Relaxed surfaces of PdAg5Cd (Imm2)

Miller indices refer to the conventional cell with roughly a = 2.9 Å, b = 4.1 Å, c = 20.2 Å. A slab's termination, or an adsorbate's site, needn't be the most stable one. Unless it was free, the lattice is the bulk crystal's, which may come from another functional.

A (001) slab (5 Ag, 1 Cd and 1 Pd atoms), relaxed in RPBE with the first 4 atoms held:
7
Lattice="3.0112 0 0 0 4.1158 0 0 0 23.2712" pbc="T T F"
Ag 0 0 6.028
Ag 1.506 2.058 7.426
Ag 0 0 8.949
Ag 1.506 2.058 10.478
Ag 0 0 11.91
Pd 1.506 2.058 13.48
Cd 0 0 14.781
